Relaxed surfaces of GaRh3O6 (R-3)

Miller indices refer to the conventional cell with roughly a = 5.1 Å, c = 27.5 Å. A slab's termination, or an adsorbate's site, needn't be the most stable one. Unless it was free, the lattice is the bulk crystal's, which may come from another functional.

A (10-14) slab with H2O added as an adsorbate (4 Ga, 2 H, 25 O and 12 Rh atoms), relaxed in r2SCAN with the first 12 atoms held:
43
Lattice="5.1083 0 0 0 10.9204 0 0 0 20.3767" pbc="T T F"
O 4.366 2.605 5.954
O 3.314 5.271 5.969
O 4.335 8.008 5.996
O 3.277 10.717 6.044
Rh 2.622 1.648 6.417
Ga 4.931 4.418 6.397
Rh 2.601 7.12 6.366
Rh 5.03 9.884 6.397
O 1.512 3.288 6.99
O 0.951 5.904 6.982
O 1.03 0.529 7.131
O 1.539 8.715 7.107
Rh 0.01 2.163 7.79
Rh 2.513 4.809 7.801
Rh 5.094 7.548 7.787
Ga 2.519 10.218 7.785
O 3.359 1.214 8.216
O 4.318 3.989 8.214
O 3.279 6.683 8.213
O 4.291 9.418 8.181
O 0.738 2.141 9.7
O 1.725 4.942 9.662
O 0.833 7.657 9.678
O 1.832 10.402 9.652
Rh 2.558 1.355 10.038
Rh 5.098 3.977 10.094
Ga 2.591 6.843 10.073
Rh 0.036 9.533 10.064
O 4.085 5.638 10.725
O 3.576 8.373 10.726
O 4.158 0.238 10.823
O 3.554 2.896 10.832
Rh 2.486 4.52 11.449
Rh 0.087 7.204 11.468
Rh 2.563 9.937 11.479
Ga 5.064 1.805 11.753
O 1.837 6.376 11.829
O 0.748 3.584 11.91
O 0.801 9.065 11.863
O 1.753 0.916 11.967
H 2.418 1.29 12.615
O 3.976 1.598 13.249
H 4.371 1.224 14.039

A (10-14) slab with H2O added as an adsorbate (4 Ga, 2 H, 25 O and 12 Rh atoms), relaxed in r2SCAN with the first 12 atoms held:
43
Lattice="5.1083 0 0 0 10.9204 0 0 0 20.3767" pbc="T T F"
O 4.366 2.605 5.954
O 3.314 5.271 5.969
O 4.335 8.008 5.996
O 3.277 10.717 6.044
Rh 2.622 1.648 6.417
Ga 4.931 4.418 6.397
Rh 2.601 7.12 6.366
Rh 5.03 9.884 6.397
O 1.512 3.288 6.99
O 0.951 5.904 6.982
O 1.03 0.529 7.131
O 1.539 8.715 7.107
Rh 0.012 2.164 7.773
Rh 2.506 4.813 7.804
Rh 5.089 7.545 7.788
Ga 2.521 10.22 7.788
O 3.376 1.204 8.209
O 4.322 3.992 8.221
O 3.27 6.682 8.217
O 4.287 9.412 8.186
O 0.785 2.158 9.661
O 1.721 4.946 9.689
O 0.808 7.649 9.686
O 1.822 10.377 9.653
Rh 2.582 1.331 10.067
Rh 5.093 3.983 10.101
Ga 2.563 6.817 10.083
Rh 0.004 9.512 10.082
O 4.078 5.611 10.743
O 3.559 8.337 10.76
O 4.141 0.232 10.885
O 3.588 2.85 10.866
Ga 0.159 1.715 11.467
Rh 2.528 4.505 11.493
Rh 0.075 7.186 11.481
Rh 2.495 9.937 11.501
O 1.776 0.866 11.9
O 1.85 6.366 11.867
O 0.76 9.054 11.879
O 0.706 3.544 11.963
H 4.546 4.049 12.927
O 3.615 4.205 13.295
H 3.633 5.026 13.798

A (10-14) slab with H2O added as an adsorbate (4 Ga, 2 H, 25 O and 12 Rh atoms), relaxed in r2SCAN with the first 12 atoms held:
43
Lattice="5.1083 0 0 0 10.9204 0 0 0 20.3767" pbc="T T F"
O 4.366 2.605 5.954
O 3.314 5.271 5.969
O 4.335 8.008 5.996
O 3.277 10.717 6.044
Rh 2.622 1.648 6.417
Ga 4.931 4.418 6.397
Rh 2.601 7.12 6.366
Rh 5.03 9.884 6.397
O 1.512 3.288 6.99
O 0.951 5.904 6.982
O 1.03 0.529 7.131
O 1.539 8.715 7.107
Rh 0.011 2.162 7.771
Rh 2.509 4.813 7.804
Rh 5.1 7.552 7.787
Ga 2.524 10.216 7.791
O 3.377 1.204 8.208
O 4.315 3.989 8.22
O 3.276 6.685 8.21
O 4.294 9.412 8.186
O 0.781 2.159 9.658
O 1.71 4.952 9.672
O 0.828 7.654 9.702
O 1.829 10.376 9.66
Rh 2.586 1.332 10.068
Rh 5.082 3.987 10.103
Ga 2.546 6.847 10.068
Rh 0.015 9.513 10.087
O 4.047 5.62 10.733
O 3.554 8.339 10.763
O 4.145 0.242 10.889
O 3.572 2.863 10.865
Ga 0.169 1.716 11.472
Rh 2.471 4.477 11.453
Rh 0.019 7.195 11.501
Rh 2.498 9.944 11.514
O 1.789 0.872 11.908
O 0.716 3.529 11.936
O 1.822 6.349 11.88
O 0.743 9.075 11.888
H 3.141 6.718 12.936
O 4.062 6.889 13.304
H 4.362 6.053 13.682

A (10-14) slab with H2O added as an adsorbate (4 Ga, 2 H, 25 O and 12 Rh atoms), relaxed in r2SCAN with the first 12 atoms held:
43
Lattice="5.1083 0 0 0 10.9204 0 0 0 20.3767" pbc="T T F"
O 4.366 2.605 5.954
O 3.314 5.271 5.969
O 4.335 8.008 5.996
O 3.277 10.717 6.044
Rh 2.622 1.648 6.417
Ga 4.931 4.418 6.397
Rh 2.601 7.12 6.366
Rh 5.03 9.884 6.397
O 1.512 3.288 6.99
O 0.951 5.904 6.982
O 1.03 0.529 7.131
O 1.539 8.715 7.107
Rh 0.012 2.162 7.771
Rh 2.512 4.81 7.802
Rh 5.091 7.549 7.787
Ga 2.51 10.228 7.806
O 3.378 1.206 8.206
O 4.318 3.989 8.22
O 3.272 6.684 8.218
O 4.293 9.415 8.191
O 0.788 2.152 9.658
O 1.727 4.941 9.667
O 0.813 7.653 9.69
O 1.816 10.383 9.651
Rh 2.589 1.332 10.068
Rh 5.096 3.979 10.101
Ga 2.574 6.841 10.077
Rh 0.018 9.511 10.082
O 4.078 5.611 10.728
O 3.564 8.338 10.76
O 4.156 0.229 10.873
O 3.599 2.852 10.882
Ga 0.184 1.722 11.476
Rh 2.489 4.488 11.458
Rh 0.065 7.155 11.469
Rh 2.547 9.956 11.522
O 1.826 6.341 11.838
O 1.808 0.882 11.912
O 0.743 3.538 11.922
O 0.761 9.064 11.907
H 4.491 9.458 12.988
O 3.568 9.616 13.34
H 3.268 8.774 13.701

A (10-14) slab with NH3 added as an adsorbate (4 Ga, 3 H, 1 N, 24 O and 12 Rh atoms), relaxed in r2SCAN with the first 12 atoms held:
44
Lattice="5.1083 0 0 0 10.9204 0 0 0 20.3767" pbc="T T F"
O 4.366 2.605 5.954
O 3.314 5.271 5.969
O 4.335 8.008 5.996
O 3.277 10.717 6.044
Rh 2.622 1.648 6.417
Ga 4.931 4.418 6.397
Rh 2.601 7.12 6.366
Rh 5.03 9.884 6.397
O 1.512 3.288 6.99
O 0.951 5.904 6.982
O 1.03 0.529 7.131
O 1.539 8.715 7.107
Rh 0.011 2.156 7.776
Rh 2.511 4.814 7.806
Rh 5.106 7.563 7.778
Ga 2.522 10.216 7.8
O 3.369 1.198 8.219
O 4.322 3.976 8.24
O 3.278 6.691 8.205
O 4.286 9.411 8.194
O 0.814 7.689 9.643
O 0.78 2.166 9.683
O 1.716 4.946 9.663
O 1.796 10.373 9.673
Ga 2.513 6.931 10.028
Rh 2.562 1.318 10.085
Rh 5.102 4.003 10.089
Rh 5.092 9.473 10.12
O 4.064 5.626 10.651
O 3.536 8.339 10.819
O 4.085 0.192 10.901
O 3.615 2.838 10.903
Ga 0.071 1.648 11.423
Rh 2.551 4.592 11.452
Rh 0.019 7.095 11.542
Rh 2.443 9.919 11.532
O 1.838 6.382 11.801
O 1.708 0.901 11.91
O 0.716 9.022 11.915
O 0.74 3.614 12.016
H 0.236 4.223 12.602
N 4.488 6.219 13.247
H 3.588 6.628 13.494
H 0.002 6.457 14.018

A (10-14) slab with NH3 added as an adsorbate (4 Ga, 3 H, 1 N, 24 O and 12 Rh atoms), relaxed in r2SCAN with the first 12 atoms held:
44
Lattice="5.1083 0 0 0 10.9204 0 0 0 20.3767" pbc="T T F"
O 4.366 2.605 5.954
O 3.314 5.271 5.969
O 4.335 8.008 5.996
O 3.277 10.717 6.044
Rh 2.622 1.648 6.417
Ga 4.931 4.418 6.397
Rh 2.601 7.12 6.366
Rh 5.03 9.884 6.397
O 1.512 3.288 6.99
O 0.951 5.904 6.982
O 1.03 0.529 7.131
O 1.539 8.715 7.107
Rh 0.012 2.165 7.773
Rh 2.504 4.815 7.8
Rh 5.088 7.543 7.788
Ga 2.521 10.218 7.788
O 3.376 1.203 8.211
O 4.321 3.993 8.228
O 3.27 6.681 8.216
O 4.286 9.411 8.185
O 0.79 2.157 9.658
O 1.722 4.944 9.673
O 0.804 7.645 9.688
O 1.821 10.375 9.654
Rh 2.588 1.326 10.072
Rh 5.091 3.982 10.113
Ga 2.554 6.794 10.086
Rh 0.004 9.505 10.081
O 4.073 5.604 10.768
O 3.552 8.328 10.752
O 4.145 0.225 10.884
O 3.587 2.843 10.885
Ga 0.171 1.705 11.451
Rh 2.507 4.489 11.516
Rh 0.065 7.181 11.482
Rh 2.498 9.926 11.5
O 1.784 0.86 11.917
O 1.832 6.355 11.874
O 0.759 9.05 11.881
O 0.722 3.524 11.965
H 4.363 4.03 13.148
N 3.368 4.208 13.366
H 2.969 3.41 13.852
H 3.272 5.034 13.946

A (10-14) slab with NH3 added as an adsorbate (4 Ga, 3 H, 1 N, 24 O and 12 Rh atoms), relaxed in r2SCAN with the first 12 atoms held:
44
Lattice="5.1083 0 0 0 10.9204 0 0 0 20.3767" pbc="T T F"
O 4.366 2.605 5.954
O 3.314 5.271 5.969
O 4.335 8.008 5.996
O 3.277 10.717 6.044
Rh 2.622 1.648 6.417
Ga 4.931 4.418 6.397
Rh 2.601 7.12 6.366
Rh 5.03 9.884 6.397
O 1.512 3.288 6.99
O 0.951 5.904 6.982
O 1.03 0.529 7.131
O 1.539 8.715 7.107
Rh 0.013 2.162 7.771
Rh 2.513 4.81 7.803
Rh 5.093 7.55 7.787
Ga 2.508 10.226 7.805
O 3.382 1.207 8.21
O 4.319 3.989 8.222
O 3.273 6.684 8.219
O 4.295 9.414 8.191
O 1.824 10.38 9.625
O 0.798 2.15 9.655
O 1.728 4.941 9.667
O 0.818 7.651 9.688
Rh 2.597 1.32 10.073
Rh 5.1 3.978 10.102
Ga 2.58 6.842 10.079
Rh 0.024 9.51 10.086
O 4.08 5.609 10.731
O 3.57 8.334 10.771
O 4.161 0.226 10.888
O 3.601 2.847 10.883
Ga 0.191 1.719 11.459
Rh 2.494 4.485 11.456
Rh 0.072 7.156 11.47
Rh 2.537 9.939 11.536
O 1.831 6.338 11.843
O 1.803 0.869 11.933
O 0.748 3.531 11.928
O 0.772 9.055 11.902
H 4.34 9.467 13.211
N 3.336 9.599 13.389
H 2.947 8.758 13.803
H 3.191 10.384 14.016

A (10-14) slab with NH3 added as an adsorbate (4 Ga, 3 H, 1 N, 24 O and 12 Rh atoms), relaxed in r2SCAN with the first 12 atoms held:
44
Lattice="5.1083 0 0 0 10.9204 0 0 0 20.3767" pbc="T T F"
O 4.366 2.605 5.954
O 3.314 5.271 5.969
O 4.335 8.008 5.996
O 3.277 10.717 6.044
Rh 2.622 1.648 6.417
Ga 4.931 4.418 6.397
Rh 2.601 7.12 6.366
Rh 5.03 9.884 6.397
O 1.512 3.288 6.99
O 0.951 5.904 6.982
O 1.03 0.529 7.131
O 1.539 8.715 7.107
Rh 0.012 2.161 7.771
Rh 2.51 4.814 7.804
Rh 5.103 7.553 7.784
Ga 2.526 10.214 7.791
O 3.376 1.202 8.209
O 4.315 3.987 8.221
O 3.278 6.686 8.212
O 4.297 9.412 8.191
O 0.782 2.158 9.657
O 1.707 4.95 9.668
O 0.827 7.654 9.683
O 1.825 10.372 9.658
Rh 2.585 1.327 10.068
Rh 5.08 3.986 10.103
Ga 2.543 6.854 10.074
Rh 0.016 9.501 10.094
O 4.044 5.615 10.74
O 3.557 8.337 10.778
O 4.144 0.236 10.891
O 3.574 2.856 10.867
Rh 2.466 4.476 11.448
Ga 0.165 1.716 11.465
Rh 0.031 7.174 11.511
Rh 2.499 9.943 11.513
O 1.782 0.87 11.912
O 0.71 3.527 11.943
O 1.811 6.334 11.87
O 0.752 9.058 11.903
H 3.302 6.688 13.166
N 4.308 6.791 13.355
H 4.68 5.918 13.717
H 4.47 7.532 14.028

A (10-14) slab (4 Ga, 24 O and 12 Rh atoms), relaxed in r2SCAN with the first 12 atoms held:
40
Lattice="5.1083 0 0 0 10.9204 0 0 0 20.3767" pbc="T T F"
O 4.366 2.605 5.954
O 3.314 5.271 5.969
O 4.335 8.008 5.996
O 3.277 10.717 6.044
Rh 2.622 1.648 6.417
Ga 4.931 4.418 6.397
Rh 2.601 7.12 6.366
Rh 5.03 9.884 6.397
O 1.512 3.288 6.99
O 0.951 5.904 6.982
O 1.03 0.529 7.131
O 1.539 8.715 7.107
Rh 0.012 2.162 7.772
Rh 2.511 4.81 7.802
Rh 5.091 7.548 7.788
Ga 2.522 10.221 7.792
O 3.378 1.205 8.21
O 4.316 3.988 8.218
O 3.273 6.684 8.219
O 4.29 9.413 8.187
O 0.783 2.155 9.657
O 1.721 4.938 9.665
O 0.81 7.652 9.688
O 1.827 10.381 9.657
Rh 2.588 1.335 10.073
Rh 5.087 3.982 10.103
Ga 2.578 6.843 10.082
Rh 0.008 9.516 10.088
O 4.07 5.615 10.744
O 3.56 8.35 10.768
O 4.148 0.24 10.894
O 3.587 2.856 10.885
Ga 0.168 1.725 11.479
Rh 2.478 4.496 11.458
Rh 0.07 7.181 11.478
Rh 2.498 9.945 11.509
O 1.822 6.348 11.83
O 1.786 0.873 11.906
O 0.732 3.539 11.921
O 0.765 9.056 11.879
